Relaxed point defects in CuNiAl2 (Fm-3m)

Each is one defect in a periodic cell, named by the atoms that it adds and removes. Nearby atoms may have rearranged, and its site needn't be the most stable one. Unless it was free, the lattice is the bulk crystal's, which may come from another functional.

One interstitial H atom (Al8Cu4HNi4), relaxed in r2SCAN with the lattice free:
17
Lattice="0 0 -5.83 5.8718 0 0 0 -5.83 0" pbc="T T T"
Al 1.463 -4.303 -4.352
Al 4.403 -4.307 -4.356
Al 1.463 -1.436 -4.352
Al 4.403 -1.431 -4.356
Cu 2.944 -5.784 -2.918
Ni 5.837 -5.784 -2.918
Cu 0 -2.869 -2.918
Ni 2.932 -2.869 -2.918
Al 1.463 -4.303 -1.485
Al 4.403 -4.307 -1.48
Al 1.463 -1.436 -1.485
Al 4.403 -1.431 -1.48
Cu 0.167 -5.784 -0.003
Ni 2.79 -5.784 -0.003
H 4.315 -5.784 -0.003
Cu 2.944 -2.869 -0.003
Ni 5.837 -2.869 -0.003
